Relaxed surfaces of UMg2Rh5 (I4/mmm)

Miller indices refer to the conventional cell with roughly a = 4.2 Å, c = 14.4 Å. A slab's termination, or an adsorbate's site, needn't be the most stable one. Unless it was free, the lattice is the bulk crystal's, which may come from another functional.

A (001) slab (4 Mg, 10 Rh and 2 U atoms), relaxed in r2SCAN:
16
Lattice="4.1383 0 0 0 4.1383 0 0 0 29.7248" pbc="T T F"
Mg 0 0 7.848
Rh 2.069 0 9.501
Rh 0 2.069 9.501
U 2.069 2.069 11.231
Rh 0 0 11.319
Rh 2.069 0 13.097
Rh 0 2.069 13.097
Mg 0 0 14.865
Mg 2.069 2.069 14.86
Rh 2.069 0 16.628
Rh 0 2.069 16.628
Rh 2.069 2.069 18.406
U 0 0 18.493
Rh 2.069 0 20.224
Rh 0 2.069 20.224
Mg 2.069 2.069 21.877

A (213) slab (14 Mg, 35 Rh and 7 U atoms), relaxed in r2SCAN with the first 20 atoms held:
56
Lattice="7.7335 0 0 1.1072 9.187 0 0 0 27.2948" pbc="T T F"
Mg 2.212 7.19 11.595
Rh 7.76 5.589 11.82
U 5.519 3.995 12.024
Rh 3.278 2.401 12.227
Mg 1.093 0.8 12.453
Rh 7.76 8.385 12.683
Rh 5.519 6.791 12.886
Rh 3.278 5.197 13.09
Mg 1.104 3.595 13.32
Rh 6.653 1.994 13.546
U 4.412 0.4 13.749
Rh 3.278 7.993 13.953
Mg 1.093 6.393 14.178
Rh 6.653 4.79 14.408
Rh 4.412 3.196 14.612
Rh 2.171 1.602 14.816
Mg 7.731 0 15.046
Rh 6.653 7.587 15.271
U 4.412 5.993 15.475
Rh 2.171 4.399 15.678
Rh 6.801 0.022 7.779
Mg 3.906 4.995 8.074
Rh 5.807 6.988 8.222
Rh 0.903 3.529 8.395
U 6.745 2.146 8.536
Mg 3.276 7.963 8.804
Rh 4.436 0.448 8.924
Rh 0.894 6.513 9.235
Rh 6.481 4.632 9.447
Mg 2.177 1.589 9.72
Rh 4.327 3.097 9.736
Rh 1.23 9.185 10.185
U 6.673 7.639 10.325
Rh 4.352 5.993 10.508
Mg 2.178 4.448 10.611
Rh 7.785 2.812 11.019
Rh 5.538 1.206 11.255
Rh 4.347 8.803 11.326
Mg 7.729 2.792 15.949
Rh 5.567 1.187 16.15
Rh 4.414 8.79 16.245
Rh 2.14 7.178 16.474
Rh 5.605 3.987 16.999
Mg 7.803 5.532 16.994
U 3.257 2.384 17.157
Rh 0.999 0.724 17.442
Rh 5.579 6.797 17.724
Mg 7.674 8.387 17.764
Rh 3.383 5.226 17.956
Rh 1.296 3.423 18.238
Mg 6.592 2.034 18.662
Rh 4.117 0.149 18.82
U 3.29 8.081 18.839
Rh 1.535 6.695 19.207
Rh 4.082 2.867 19.292
Mg 5.713 4.973 19.473

A (211) slab (12 Mg, 30 Rh and 6 U atoms), relaxed in r2SCAN with the first 18 atoms held:
48
Lattice="7.7335 0 0 -3.3217 8.6367 0 0 0 26.1988" pbc="T T F"
Rh 2.171 7.775 11.147
Rh 5.519 4.105 11.381
Rh 1.134 0.436 11.615
Mg 1.093 5.377 11.839
Rh 4.385 1.687 12.065
U 4.412 6.654 12.299
Rh 0.027 2.985 12.532
Mg -0.003 7.93 12.758
Rh 3.278 4.235 12.983
Rh 6.626 0.566 13.216
Rh -1.081 5.533 13.45
Mg 2.2 1.838 13.674
Rh 2.171 6.783 13.9
U 5.519 3.114 14.134
Rh -2.188 8.081 14.368
Mg 1.104 4.39 14.594
Rh 4.385 0.695 14.818
Rh 4.412 5.662 15.052
Rh -1.218 3.225 7.79
Rh -1.321 7.136 8.018
Mg 2.135 3.53 8.092
Rh 5.718 0.421 8.631
U 5.517 5.119 8.618
Rh 0.782 1.372 8.928
Mg 1.257 6.45 8.938
Rh 4.341 2.761 9.323
Rh 4.379 7.472 9.7
Mg 3.229 0.32 9.763
Rh 0.182 4.086 9.831
Rh 3.183 5.135 10.209
U 6.627 1.635 10.464
Rh -1.019 6.548 10.741
Mg 2.198 2.774 10.908
Rh 0.107 2.018 15.293
Mg -0.015 6.966 15.546
Rh 3.212 3.2 15.687
U 3.294 8.178 15.96
Rh -0.971 4.593 16.232
Mg 2.316 0.803 16.695
Rh 5.571 2.229 16.688
Rh 2.134 5.665 16.71
Rh -2.234 6.859 17.258
Mg 0.963 3.293 17.512
Rh 1.404 8.352 17.463
U 4.386 4.779 17.675
Rh -0.157 0.669 17.79
Mg 0.056 6.158 18.345
Rh 3.6 2.809 18.43

A (217) slab (16 Mg, 40 Rh and 8 U atoms), relaxed in r2SCAN with the first 24 atoms held:
64
Lattice="9.2535 0 0 0.9253 9.6541 0 0 0 26.2492" pbc="T T F"
U 5.552 7.45 11.141
Rh 5.552 0.39 11.29
Mg 6.477 2.938 11.48
Rh 7.403 5.478 11.678
Rh 8.328 8.071 11.827
Rh 8.328 1.011 11.976
Mg 9.253 3.55 12.174
Rh 0.925 6.099 12.364
U 1.851 8.692 12.513
Rh 1.851 1.632 12.662
Mg 2.776 4.18 12.852
Rh 3.701 6.719 13.05
Rh 4.627 9.313 13.199
Rh 4.627 2.252 13.348
Mg 5.552 4.792 13.546
Rh 6.477 7.34 13.736
U 6.477 0.28 13.885
Rh 7.403 2.873 14.034
Mg 8.328 5.422 14.224
Rh 9.253 7.961 14.422
Rh 9.253 0.901 14.571
Rh 0.925 3.494 14.721
Mg 1.851 6.034 14.919
Rh 2.776 8.582 15.108
Rh 2.577 6.274 7.707
Rh 9.699 4.749 8.03
Rh 2.846 2.946 8.173
Mg 2.66 8.912 8.179
U 4.201 4.83 8.279
Mg 4.573 0.511 8.559
Rh 4.87 7.596 8.7
Rh 5.615 2.94 9.017
Rh 6.515 5.504 9.09
Mg 7.453 0.984 9.261
Rh 7.437 8.124 9.295
U 9.301 6.241 9.723
Rh 8.226 3.482 9.76
Mg 0.959 1.738 9.938
Rh 0.904 8.859 10.041
Rh 1.83 4.296 10.351
Rh 2.753 6.888 10.448
Rh 3.714 9.488 10.588
Mg 3.698 2.352 10.762
Rh 4.649 4.912 11.058
U 2.792 1.505 15.216
Rh 3.676 4.061 15.326
Mg 4.627 6.645 15.604
Rh 5.547 9.144 15.827
Rh 5.568 2.096 15.904
Rh 6.523 4.625 16.159
Rh 7.402 0.168 16.34
Mg 7.387 7.26 16.412
U 8.335 2.884 16.619
Rh 9.225 5.232 16.777
Mg 0.872 8.103 17.077
Rh 0.707 1.16 17.173
Rh 2.687 6.243 17.339
Rh 2.018 3.647 17.402
Rh 3.469 1.47 17.616
Mg 3.725 8.611 17.822
U 4.152 4.305 18.124
Mg 5.683 0.236 18.21
Rh 5.414 6.25 18.156
Rh 5.943 2.966 18.498

A (217) slab (16 Mg, 40 Rh and 8 U atoms), relaxed in r2SCAN with the first 24 atoms held:
64
Lattice="9.2535 0 0 0.9253 9.6541 0 0 0 26.2492" pbc="T T F"
U 5.552 7.45 11.141
Rh 5.552 0.39 11.29
Mg 6.477 2.938 11.48
Rh 7.403 5.478 11.678
Rh 8.328 8.071 11.827
Rh 8.328 1.011 11.976
Mg 9.253 3.55 12.174
Rh 0.925 6.099 12.364
U 1.851 8.692 12.513
Rh 1.851 1.632 12.662
Mg 2.776 4.18 12.852
Rh 3.701 6.719 13.05
Rh 4.627 9.313 13.199
Rh 4.627 2.252 13.348
Mg 5.552 4.792 13.546
Rh 6.477 7.34 13.736
U 6.477 0.28 13.885
Rh 7.403 2.873 14.034
Mg 8.328 5.422 14.224
Rh 9.253 7.961 14.422
Rh 9.253 0.901 14.571
Rh 0.925 3.494 14.721
Mg 1.851 6.034 14.919
Rh 2.776 8.582 15.108
Rh 2.581 6.375 7.639
Rh 0.558 4.698 8.056
Rh 2.845 2.774 8.214
Mg 2.692 9.015 8.174
U 4.002 4.809 8.38
Mg 4.609 0.526 8.566
Rh 4.87 7.588 8.698
Rh 5.599 3.087 8.976
Rh 6.674 5.622 9.145
Mg 7.452 1.043 9.26
Rh 7.411 8.208 9.316
U 9.288 6.254 9.679
Rh 8.232 3.524 9.765
Mg 0.948 1.737 9.963
Rh 0.898 8.865 10.03
Rh 1.831 4.267 10.373
Rh 2.725 6.871 10.404
Rh 3.714 9.482 10.595
Mg 3.71 2.34 10.773
Rh 4.649 4.91 11.043
U 2.789 1.506 15.215
Rh 3.675 4.061 15.327
Mg 4.625 6.648 15.601
Rh 5.544 9.147 15.828
Rh 5.568 2.1 15.907
Rh 6.523 4.63 16.16
Rh 7.397 0.166 16.335
Mg 7.385 7.263 16.412
U 8.332 2.891 16.62
Rh 9.224 5.242 16.773
Mg 0.872 8.111 17.075
Rh 0.691 1.178 17.18
Rh 2.686 6.254 17.337
Rh 2.016 3.661 17.404
Rh 3.462 1.48 17.61
Mg 3.724 8.619 17.822
U 4.15 4.314 18.127
Mg 5.68 0.25 18.207
Rh 5.411 6.259 18.154
Rh 5.942 2.978 18.498

A (116) slab (12 Mg, 30 Rh and 6 U atoms, net moment 3.3 μB), relaxed in r2SCAN:
48
Lattice="5.8524 0 0 0 11.3273 0 0 0 26.5061" pbc="T T F"
Mg 0 2.556 7.855
Rh 1.433 4.72 8.282
Rh 4.42 4.72 8.282
U 0 6.869 8.681
Rh 2.926 6.806 8.837
Rh 1.404 8.929 9.117
Rh 4.448 8.929 9.117
Mg 2.926 0.022 9.333
Mg 0 11.293 9.451
Rh 1.483 2.217 10.013
Rh 4.37 2.217 10.013
Rh 0 4.473 10.547
U 2.926 4.491 10.541
Rh 1.449 6.783 11.05
Rh 4.403 6.783 11.05
Mg 2.926 9.053 11.32
Mg 0 9.078 11.387
Rh 1.485 11.303 11.777
Rh 4.368 11.303 11.777
U 0 2.232 12.323
Rh 2.926 2.244 12.407
Rh 1.453 4.525 12.869
Rh 4.4 4.525 12.869
Mg 2.926 6.785 13.244
Mg 0 6.786 13.262
Rh 1.474 9.046 13.638
Rh 4.379 9.046 13.638
Rh 0 0 14.1
U 2.926 0.013 14.183
Rh 1.441 2.269 14.73
Rh 4.411 2.269 14.73
Mg 2.926 4.494 15.119
Mg 0 4.518 15.186
Rh 1.477 6.788 15.457
Rh 4.376 6.788 15.457
U 0 9.081 15.965
Rh 2.926 9.098 15.959
Rh 1.444 0.027 16.493
Rh 4.409 0.027 16.493
Mg 2.926 2.278 17.055
Mg 0 2.223 17.173
Rh 1.522 4.643 17.39
Rh 4.33 4.643 17.39
Rh 0 6.766 17.669
U 2.926 6.702 17.825
Rh 1.493 8.852 18.224
Rh 4.359 8.852 18.224
Mg 2.926 11.016 18.652

A (215) slab (14 Mg, 35 Rh and 7 U atoms, net moment 0.8 μB), relaxed in r2SCAN with the first 22 atoms held:
56
Lattice="9.2535 0 0 -4.6267 8.5235 0 0 0 26.1206" pbc="T T F"
U 5.552 6.028 11.031
Rh -1.851 3.994 11.243
Mg 0 2.012 11.423
Rh 1.851 0.04 11.596
Rh -0.925 6.53 11.808
Rh 0.925 4.497 12.021
Mg 2.776 2.524 12.193
Rh 4.627 0.542 12.373
U 1.851 7.032 12.585
Rh 3.701 4.999 12.798
Mg 5.552 3.016 12.977
Rh 7.403 1.044 13.15
Rh 4.627 7.534 13.362
Rh -2.776 5.501 13.575
Mg -0.925 3.529 13.748
Rh 0.925 1.547 13.927
U -1.851 8.037 14.14
Rh 0 6.003 14.352
Mg 1.851 4.021 14.532
Rh 3.701 2.049 14.704
Rh 5.552 0.016 14.917
Rh 2.776 6.506 15.129
Rh 2.384 5.622 7.603
U 3.883 3.941 7.95
Rh 5.611 2.485 8.144
Mg 2.727 8.352 8.29
Rh -2.223 4.721 8.682
Rh 4.848 6.557 8.692
Mg 1.008 0.569 8.844
Rh -0.911 2.392 9.006
U 0.043 4.915 9.442
Rh -1.823 7.156 9.406
Mg 3.766 1.048 9.71
Rh 1.816 3.016 9.701
Rh 0.902 7.548 10.096
Rh 2.685 5.535 10.259
Rh 4.649 3.52 10.538
Mg 6.48 1.501 10.625
Rh 3.722 8.1 10.803
Mg 4.618 4.58 15.277
Rh 6.464 2.605 15.418
U 8.307 0.547 15.653
Rh -3.658 6.972 15.9
Mg -1.804 4.972 16.197
Rh 0.003 2.826 16.309
Rh -0.831 7.432 16.554
Rh 2.181 0.986 16.705
Rh 2.819 3.557 16.949
Mg 0.898 5.442 17.024
U 4.53 1.74 17.32
Rh 1.784 7.941 17.324
Rh 5.455 4.199 17.676
Mg 3.673 6.139 17.793
Rh 9.067 0.268 17.861
Rh 6.794 1.914 17.975
Mg -2.694 7.16 18.327

A (215) slab (14 Mg, 35 Rh and 7 U atoms), relaxed in r2SCAN with the first 22 atoms held:
56
Lattice="9.2535 0 0 -4.6267 8.5235 0 0 0 26.0877" pbc="T T F"
Rh -0.925 2.487 11.031
Mg 0.925 0.515 11.204
Rh -1.851 7.056 11.383
U 0 5.023 11.596
Rh 1.851 2.99 11.808
Mg 3.701 1.007 11.988
Rh 0.925 7.559 12.161
Rh 2.776 5.525 12.373
Rh 4.627 3.492 12.585
Mg 6.477 1.52 12.758
Rh 3.701 8.061 12.938
U 5.552 6.028 13.15
Rh -1.851 3.994 13.362
Mg 0 2.012 13.542
Rh 1.851 0.04 13.715
Rh -0.925 6.53 13.927
Rh 0.925 4.497 14.14
Mg 2.776 2.524 14.312
Rh 4.627 0.542 14.492
U 1.851 7.032 14.704
Rh 3.701 4.999 14.917
Mg 5.552 3.016 15.096
Rh 6.558 1.264 7.908
Mg 3.454 7.124 8.018
Rh 4.151 2.888 8.08
Rh 6.077 4.744 8.245
U -1.491 3.129 8.415
Mg -2.755 7.43 8.74
Rh 0.004 0.951 8.78
Rh 0.906 3.467 9.239
Rh -0.739 5.62 9.226
Mg 0.081 8.142 9.358
Rh 2.653 1.343 9.572
Rh 1.874 6.032 9.851
U 3.708 4.037 10.025
Rh 5.518 2.031 10.314
Mg 7.378 0.045 10.4
Rh 4.614 6.581 10.5
Rh 6.439 4.572 10.918
Rh 7.389 1.05 15.165
Rh 4.597 7.503 15.376
Rh -2.741 5.482 15.721
Mg -0.9 3.531 15.885
Rh 0.951 1.465 16.034
U -1.848 8.148 16.337
Rh 0.037 6.087 16.442
Rh 3.699 1.901 16.787
Mg 1.803 3.995 16.853
Rh 5.73 0.067 17.083
Rh 2.792 6.53 17.142
Rh 6.475 2.673 17.5
Mg 4.671 4.64 17.522
U 8.005 0.508 17.768
Rh -3.501 7.214 17.787
Mg -1.632 5.067 18.254
Rh -0.131 2.35 18.367

A (118) slab (14 Mg, 35 Rh and 7 U atoms, net moment 2.7 μB), relaxed in r2SCAN:
56
Lattice="5.8524 0 0 2.9262 13.7203 0 0 0 26.164" pbc="T T F"
Rh 4.294 7.814 7.945
Rh 7.411 7.814 7.945
Mg 2.926 3.35 8.479
Mg 5.852 3.41 8.604
U 2.926 9.95 8.56
Rh 5.852 9.823 8.67
Rh 4.337 11.947 9.196
Rh 7.368 11.947 9.196
Rh 1.523 5.374 9.346
Rh 4.329 5.374 9.346
Mg 2.926 0.598 9.874
Mg 5.852 0.586 9.856
Rh 2.926 7.516 10.21
U 5.852 7.478 10.152
Rh 1.475 2.739 10.696
Rh 4.377 2.739 10.696
Rh 4.405 9.679 10.927
Rh 7.3 9.679 10.927
Mg 5.852 11.881 11.448
Mg 2.926 11.877 11.469
U 2.926 4.949 11.61
Rh 5.852 4.916 11.626
Rh 1.456 0.314 12.214
Rh 4.397 0.314 12.214
Rh 4.399 7.144 12.466
Rh 7.306 7.144 12.466
Rh 2.926 2.477 13.082
U 5.852 2.477 13.082
Mg 2.926 9.319 13.059
Mg 5.852 9.355 13.105
Rh 4.38 11.53 13.698
Rh 7.325 11.53 13.698
Rh 1.456 4.64 13.95
Rh 4.397 4.64 13.95
Rh 5.852 0.038 14.538
U 2.926 0.005 14.554
Mg 2.926 6.793 14.716
Mg 5.852 6.798 14.696
Rh 4.373 8.995 15.237
Rh 7.331 8.995 15.237
Rh 1.475 2.215 15.468
Rh 4.377 2.215 15.468
U 2.926 11.196 16.012
Rh 5.852 11.159 15.954
Mg 2.926 4.357 16.29
Mg 5.852 4.368 16.308
Rh 4.449 13.3 16.818
Rh 7.255 13.3 16.818
Rh 4.442 6.728 16.968
Rh 7.263 6.728 16.968
Rh 2.926 8.851 17.494
Mg 5.852 1.544 17.56
U 5.852 8.724 17.604
Mg 2.926 1.604 17.685
Rh 4.484 10.861 18.219
Rh 7.22 10.861 18.219

A (116) slab (12 Mg, 30 Rh and 6 U atoms, net moment 2.6 μB), relaxed in r2SCAN with the first 20 atoms held:
48
Lattice="5.8524 0 0 0 11.3273 0 0 0 26.0838" pbc="T T F"
Rh 1.463 0.007 10.977
Rh 4.389 0.007 10.977
Mg 0 2.246 11.409
Mg 2.926 2.254 11.418
Rh 1.463 4.494 11.85
Rh 4.389 4.494 11.85
Rh 0 6.78 12.338
U 2.926 6.78 12.338
Rh 1.463 9.066 12.826
Rh 4.389 9.066 12.826
Mg 0 11.314 13.267
Mg 2.926 11.306 13.258
Rh 1.463 2.226 13.699
Rh 4.389 2.226 13.699
U 0 4.512 14.187
Rh 2.926 4.512 14.187
Rh 1.463 6.798 14.675
Rh 4.389 6.798 14.675
Mg 0 9.038 15.107
Mg 2.926 9.046 15.117
Mg 0 7.07 7.691
Mg 2.926 7.106 7.779
Rh 1.457 9.206 8.27
Rh 4.395 9.206 8.27
U 2.926 0.159 8.625
Rh 0 0.004 8.76
Rh 1.506 2.168 9.139
Rh 4.346 2.168 9.139
Mg 0 4.508 9.492
Mg 2.926 4.502 9.471
Rh 1.456 6.717 9.954
Rh 4.397 6.717 9.954
U 0 9.035 10.511
Rh 2.926 9.008 10.528
Rh 1.47 11.304 15.468
Rh 4.383 11.304 15.468
Rh 0 2.237 15.976
U 2.926 2.29 16.04
Rh 1.408 4.524 16.491
Rh 4.444 4.524 16.491
Mg 2.926 6.733 17.028
Mg 0 6.774 17.137
Rh 1.417 9.217 17.38
Rh 4.435 9.217 17.38
Rh 2.926 0.073 17.718
U 0 11.271 17.821
Rh 1.382 2.178 18.224
Rh 4.471 2.178 18.224

A (219) slab (18 Mg, 45 Rh and 9 U atoms), relaxed in r2SCAN with the first 28 atoms held:
72
Lattice="9.2535 0 0 -2.776 10.9819 0 0 0 26.1472" pbc="T T F"
Rh 5.552 10.741 11.078
Mg 4.627 8.197 11.199
Rh 3.701 5.645 11.329
U 2.776 3.053 11.505
Rh 1.851 0.461 11.681
Mg -1.851 8.891 11.811
Rh 6.477 6.346 11.932
Rh 5.552 3.755 12.108
Rh 4.627 1.163 12.284
Mg 0.925 9.6 12.405
Rh 0 7.048 12.535
U -0.925 4.456 12.712
Rh 7.403 1.865 12.888
Mg 3.701 10.294 13.018
Rh 2.776 7.75 13.139
Rh 1.851 5.158 13.315
Rh 0.925 2.566 13.491
Mg 0 0.022 13.612
Rh 5.552 8.452 13.742
U 4.627 5.86 13.918
Rh 3.701 3.268 14.094
Mg 2.776 0.716 14.224
Rh -0.925 9.153 14.345
Rh 7.403 6.562 14.521
Rh 6.477 3.97 14.697
Mg 5.552 1.426 14.818
Rh 1.851 9.855 14.948
U 0.925 7.263 15.124
Rh 4.994 0.869 7.564
U 2.118 9.631 7.881
Rh 1.064 7.606 8.011
Rh 8.785 1.653 8.31
Mg -0.063 4.326 8.311
Mg 2.815 5.346 8.622
Rh 4.424 10.534 8.56
Rh 3.757 7.902 8.752
Rh 2.025 2.843 9.006
U 1.059 0.12 9.081
Rh 6.468 8.823 9.236
Mg 5.609 6.013 9.281
Rh 4.659 3.462 9.557
Rh 3.705 0.981 9.816
Rh -0.054 9.413 9.811
Mg -0.928 6.822 9.9
Rh 7.386 4.257 10.191
U 6.493 1.643 10.293
Mg 1.868 7.482 10.6
Rh 2.786 10.067 10.573
Rh 0.939 4.981 10.697
Rh -0.029 2.39 10.908
Rh -0.021 4.646 15.325
Mg 8.306 2.112 15.403
Rh 4.637 10.506 15.497
Rh 3.772 7.913 15.78
Rh 2.757 5.299 15.92
Rh 1.005 0.328 16.053
Mg 1.817 2.817 16.07
Rh 5.604 5.96 16.409
U 6.454 8.629 16.465
Rh 3.704 0.847 16.771
Mg 4.609 3.463 16.755
Rh -0.173 9.31 16.845
Rh -0.964 6.739 17.027
Rh 6.5 1.461 17.37
Mg 7.387 4.168 17.369
U 2.604 10.32 17.548
Rh 1.606 7.414 17.551
Rh -0.113 2.201 17.777
Rh 5.865 10.436 17.856
Mg 0.89 4.864 17.953
Mg 3.806 6.126 18.206
Rh 3.876 8.771 18.51

A (113) slab (18 Mg, 45 Rh and 9 U atoms, net moment 4.4 μB), relaxed in r2SCAN:
72
Lattice="5.8524 0 0 2.9262 16.794 0 0 0 26.6521" pbc="T T F"
Mg 5.852 9.019 7.75
Rh 1.391 6.585 8.061
Rh 4.462 6.585 8.061
U 5.852 4.592 8.36
Rh 2.926 4.457 8.542
Rh 1.443 2.289 8.743
Rh 4.409 2.289 8.743
Mg 2.926 16.739 8.808
Mg 5.852 16.734 8.783
Rh 4.42 14.384 9.342
Rh 7.285 14.384 9.342
U 5.852 12.298 9.581
Rh 2.926 12.161 9.762
Rh 4.432 9.964 9.875
Rh 7.273 9.964 9.875
Mg 2.926 7.704 10
Mg 5.852 7.611 10.185
Rh 1.478 5.371 10.607
Rh 4.375 5.371 10.607
U 2.926 3.007 10.886
Rh 5.852 3.072 10.871
Rh 1.45 0.702 11.095
Rh 4.402 0.702 11.095
Mg 2.926 15.23 11.398
Mg 5.852 15.261 11.414
Rh 4.388 12.996 11.856
Rh 7.317 12.996 11.856
U 2.926 10.677 12.092
Rh 5.852 10.668 12.104
Rh 1.472 8.357 12.327
Rh 4.38 8.357 12.327
Mg 2.926 6.118 12.687
Mg 5.852 6.091 12.695
Rh 1.463 3.842 13.073
Rh 4.389 3.842 13.073
Rh 2.926 1.514 13.326
U 5.852 1.514 13.326
Rh 4.389 15.979 13.579
Rh 7.316 15.979 13.579
Mg 2.926 13.731 13.957
Mg 5.852 13.704 13.965
Rh 4.398 11.465 14.325
Rh 7.307 11.465 14.325
Rh 2.926 9.154 14.548
U 5.852 9.145 14.56
Rh 1.462 6.826 14.796
Rh 4.391 6.826 14.796
Mg 2.926 4.56 15.238
Mg 5.852 4.591 15.254
Rh 1.45 2.326 15.557
Rh 4.402 2.326 15.557
U 2.926 0.021 15.766
Rh 2.926 16.75 15.781
Rh 4.404 14.451 16.045
Rh 7.301 14.451 16.045
Mg 2.926 12.21 16.467
Mg 5.852 12.118 16.652
Rh 4.347 9.858 16.777
Rh 7.358 9.858 16.777
Rh 5.852 7.661 16.89
U 2.926 7.523 17.071
Rh 1.494 5.437 17.31
Rh 4.359 5.437 17.31
Mg 5.852 3.082 17.844
Rh 1.443 0.739 17.909
Rh 4.409 0.739 17.909
Mg 2.926 3.088 17.869
Rh 5.852 15.364 18.11
U 2.926 15.229 18.292
Rh 4.317 13.236 18.591
Rh 7.388 13.236 18.591
Mg 2.926 10.803 18.902
